Relaxed surfaces of HLa5As4 (I4/m)

Miller indices refer to the conventional cell with roughly a = 9.6 Å, c = 6.1 Å. A slab's termination, or an adsorbate's site, needn't be the most stable one. Unless it was free, the lattice is the bulk crystal's, which may come from another functional.

A (001) slab (16 As, 4 H and 20 La atoms), relaxed in r2SCAN:
40
Lattice="9.6565 0 0 0 9.6565 0 0 0 24.8021" pbc="T T F"
As 3.844 1.935 7.753
As 7.721 3.844 7.753
As 1.935 5.813 7.753
As 5.813 7.721 7.753
La 6.662 1.004 7.934
La 1.004 2.994 7.934
La 8.653 6.662 7.934
La 2.994 8.653 7.934
La 4.828 4.828 8.011
H 0 0 8.264
H 4.828 4.828 10.624
La 0 0 10.768
As 6.763 0.966 10.865
La 3.832 1.885 10.88
As 0.966 2.893 10.865
La 7.771 3.832 10.88
La 1.885 5.825 10.88
As 8.69 6.763 10.865
La 5.825 7.771 10.88
As 2.893 8.69 10.865
La 6.714 0.996 13.922
As 3.862 1.935 13.937
La 0.996 2.943 13.922
As 7.721 3.862 13.937
As 1.935 5.794 13.937
La 8.66 6.714 13.922
As 5.794 7.721 13.937
La 2.943 8.66 13.922
La 4.828 4.828 14.034
H 0 0 14.178
H 4.828 4.828 16.538
La 0 0 16.791
La 3.824 1.834 16.868
La 7.823 3.824 16.868
La 1.834 5.832 16.868
La 5.832 7.823 16.868
As 6.763 0.984 17.049
As 0.984 2.893 17.049
As 8.672 6.763 17.049
As 2.893 8.672 17.049

A (100) slab (12 As, 3 H and 15 La atoms), relaxed in r2SCAN:
30
Lattice="6.1081 0 0 0 9.6565 0 0 0 29.2059" pbc="T T F"
As 0 5.628 7.838
La 3.054 5.567 7.93
As 3.054 2.762 8.793
La 0 2.923 8.955
La 3.054 0.076 9.993
H 0 0.236 10.162
As 3.054 6.796 10.608
La 0 6.707 10.692
As 0 3.887 11.73
La 3.054 3.85 11.722
La 0 0.996 12.744
As 3.054 0.967 12.715
As 0 7.679 13.589
La 3.054 7.749 13.591
La 0 4.828 14.603
H 3.054 4.828 14.603
La 3.054 1.908 15.615
As 0 1.978 15.616
La 0 8.66 16.462
As 3.054 8.689 16.491
As 0 5.77 17.476
La 3.054 5.806 17.484
La 0 2.949 18.514
As 3.054 2.861 18.598
H 0 9.421 19.044
La 3.054 9.581 19.213
La 0 6.734 20.251
As 3.054 6.895 20.413
La 3.054 4.089 21.276
As 0 4.028 21.368
